Relaxed surfaces of HfTaSe4 (Pm)

Miller indices refer to the conventional cell with roughly a = 6.2 Å, b = 3.6 Å, c = 6.9 Å, beta = 107.3°. A slab's termination, or an adsorbate's site, needn't be the most stable one. Unless it was free, the lattice is the bulk crystal's, which may come from another functional.

A (001) slab (2 Hf, 8 Se and 2 Ta atoms, net moment 2 μB), relaxed in r2SCAN with the first 6 atoms held:
12
Lattice="3.5526 0 0 0 6.2066 0 0 0 25.1793" pbc="T T F"
Se 1.776 1.069 6.251
Se 0 4.095 6.329
Hf 0 0.063 7.956
Ta 1.776 3.038 7.959
Se 0 4.098 9.586
Se 1.776 1.068 9.66
Se 1.776 5.226 13.019
Se 0 2.048 13.098
Ta 1.776 0.989 14.725
Hf 0 4.221 14.725
Se 0 2.048 16.354
Se 1.776 5.226 16.429

A (001) slab with H added as an adsorbate (1 H, 4 Hf, 16 Se and 4 Ta atoms, net moment 2.5 μB), relaxed in r2SCAN with the first 12 atoms held:
25
Lattice="-7.1051 0 0 -3.5526 -6.2066 0 0 0 25.1793" pbc="T T F"
Se -7.105 -4.158 6.326
Se -3.553 -4.158 6.326
Se -5.329 -0.981 6.251
Se -1.776 -0.981 6.251
Ta -8.881 -5.218 7.954
Ta -5.329 -5.218 7.954
Hf -7.105 -1.986 7.955
Hf -3.553 -1.986 7.955
Se -7.105 -4.159 9.581
Se -3.553 -4.159 9.581
Se -5.329 -0.98 9.66
Se -1.776 -0.98 9.66
Se -8.896 -5.155 12.973
Se -5.314 -5.155 12.973
Se -7.105 -2.087 13
Se -3.553 -2.146 13.234
Hf -3.553 -6.197 14.669
Hf -7.105 -6.048 14.678
Ta -8.695 -3.236 14.683
Ta -5.515 -3.236 14.683
Se -3.553 -2.167 16.159
Se -8.892 -5.165 16.409
Se -5.319 -5.165 16.409
Se -7.105 -2.099 16.384
H -3.553 -2.303 17.638

A (001) slab with H added as an adsorbate (1 H, 4 Hf, 16 Se and 4 Ta atoms, net moment 2.4 μB), relaxed in r2SCAN with the first 12 atoms held:
25
Lattice="-7.1051 0 0 -3.5526 -6.2066 0 0 0 25.1793" pbc="T T F"
Se -8.881 -5.138 6.251
Se -5.329 -5.138 6.251
Se -7.105 -2.111 6.329
Se -3.553 -2.111 6.329
Hf -7.105 -6.144 7.956
Hf -3.553 -6.144 7.956
Ta -8.881 -3.169 7.959
Ta -5.329 -3.169 7.959
Se -7.105 -2.109 9.586
Se -3.553 -2.109 9.586
Se -8.881 -5.139 9.66
Se -5.329 -5.139 9.66
Se -7.105 -4.142 13.021
Se -5.344 -1.004 12.991
Se -1.761 -1.004 12.991
Se -3.553 -4.202 13.254
Ta -8.695 -5.291 14.703
Ta -5.515 -5.291 14.703
Hf -7.105 -2.046 14.69
Hf -3.553 -1.897 14.697
Se -3.553 -4.221 16.178
Se -7.105 -4.154 16.403
Se -5.339 -1.014 16.427
Se -1.766 -1.014 16.427
H -3.553 -4.355 17.658

A (001) slab with H added as an adsorbate (1 H, 4 Hf, 16 Se and 4 Ta atoms, net moment 2.9 μB), relaxed in r2SCAN with the first 12 atoms held:
25
Lattice="-7.1051 0 0 -3.5526 -6.2066 0 0 0 25.1793" pbc="T T F"
Se -7.105 -4.158 6.326
Se -3.553 -4.158 6.326
Se -5.329 -0.981 6.251
Se -1.776 -0.981 6.251
Ta -8.881 -5.218 7.954
Ta -5.329 -5.218 7.954
Hf -7.105 -1.986 7.955
Hf -3.553 -1.986 7.955
Se -7.105 -4.159 9.581
Se -3.553 -4.159 9.581
Se -5.329 -0.98 9.66
Se -1.776 -0.98 9.66
Se -8.865 -5.154 13.032
Se -5.345 -5.154 13.032
Se -7.105 -2.139 13.149
Se -3.553 -2.056 13.09
Hf -7.105 -6.143 14.759
Hf -3.553 -6.128 14.752
H -3.553 -4.102 14.756
Ta -5.26 -3.191 14.75
Ta -1.845 -3.191 14.75
Se -7.105 -2.141 16.352
Se -3.553 -2.059 16.42
Se -8.868 -5.153 16.479
Se -5.342 -5.153 16.479

A (001) slab with Cl added as an adsorbate (1 Cl, 4 Hf, 16 Se and 4 Ta atoms, net moment 2.5 μB), relaxed in r2SCAN with the first 12 atoms held:
25
Lattice="-7.1051 0 0 -3.5526 -6.2066 0 0 0 25.1793" pbc="T T F"
Se -7.105 -4.158 6.326
Se -3.553 -4.158 6.326
Se -5.329 -0.981 6.251
Se -1.776 -0.981 6.251
Ta -8.881 -5.218 7.954
Ta -5.329 -5.218 7.954
Hf -7.105 -1.986 7.955
Hf -3.553 -1.986 7.955
Se -7.105 -4.159 9.581
Se -3.553 -4.159 9.581
Se -5.329 -0.98 9.66
Se -1.776 -0.98 9.66
Se -8.906 -5.14 12.953
Se -5.312 -5.14 12.953
Se -7.109 -2.064 12.982
Se -3.556 -2.129 13.286
Hf -3.556 -6.177 14.675
Hf -7.109 -6 14.665
Ta -8.67 -3.235 14.674
Ta -5.548 -3.235 14.675
Se -3.556 -2.139 16.049
Se -8.894 -5.145 16.405
Se -5.324 -5.145 16.405
Se -7.109 -2.082 16.382
Cl -3.557 -2.219 18.27

A (001) slab with Cl added as an adsorbate (1 Cl, 4 Hf, 16 Se and 4 Ta atoms, net moment 2.5 μB), relaxed in r2SCAN with the first 12 atoms held:
25
Lattice="-7.1051 0 0 -3.5526 -6.2066 0 0 0 25.1793" pbc="T T F"
Se -8.881 -5.138 6.251
Se -5.329 -5.138 6.251
Se -7.105 -2.111 6.329
Se -3.553 -2.111 6.329
Hf -7.105 -6.144 7.956
Hf -3.553 -6.144 7.956
Ta -8.881 -3.169 7.959
Ta -5.329 -3.169 7.959
Se -7.105 -2.109 9.586
Se -3.553 -2.109 9.586
Se -8.881 -5.139 9.66
Se -5.329 -5.139 9.66
Se -7.111 -4.123 13
Se -5.356 -0.993 12.968
Se -1.762 -0.994 12.969
Se -3.558 -4.189 13.303
Ta -8.672 -5.293 14.692
Ta -5.55 -5.294 14.692
Hf -7.111 -2.029 14.693
Hf -3.559 -1.853 14.681
Se -3.559 -4.198 16.066
Se -7.111 -4.141 16.399
Se -5.343 -0.998 16.42
Se -1.774 -0.998 16.42
Cl -3.56 -4.277 18.288
